Relaxed crystal structures

Bi2Ga4O9 (Pbam), relaxed in PBEsol:
{"group": "Pbam", "cell": {"a": 7.908, "b": 8.34, "c": 5.922}, "sites": [["Bi", "4g", 0.1723, 0.3281, 0], ["Ga", "4e", 0, 0, 0.2577], ["Ga", "4h", 0.1481, 0.6646, 0.5], ["O", "2d", 0, 0.5, 0.5], ["O", "4g", 0.1504, 0.0663, 0], ["O", "4h", 0.1315, 0.0937, 0.5], ["O", "8i", 0.1281, 0.7919, 0.2415]]}

RbBa2Bi3O9 (P-3m1), relaxed in r2SCAN:
{"group": "P-3m1", "cell": {"a": 6.109, "c": 7.474}, "sites": [["Rb", "1a", 0, 0, 0], ["Ba", "2d", "1/3", "2/3", 0.3337], ["Bi", "1b", 0, 0, 0.5], ["Bi", "2d", "1/3", "2/3", 0.8361], ["O", "3e", 0.5, 0, 0], ["O", "6i", 0.1711, 0.8289, 0.6556]]}
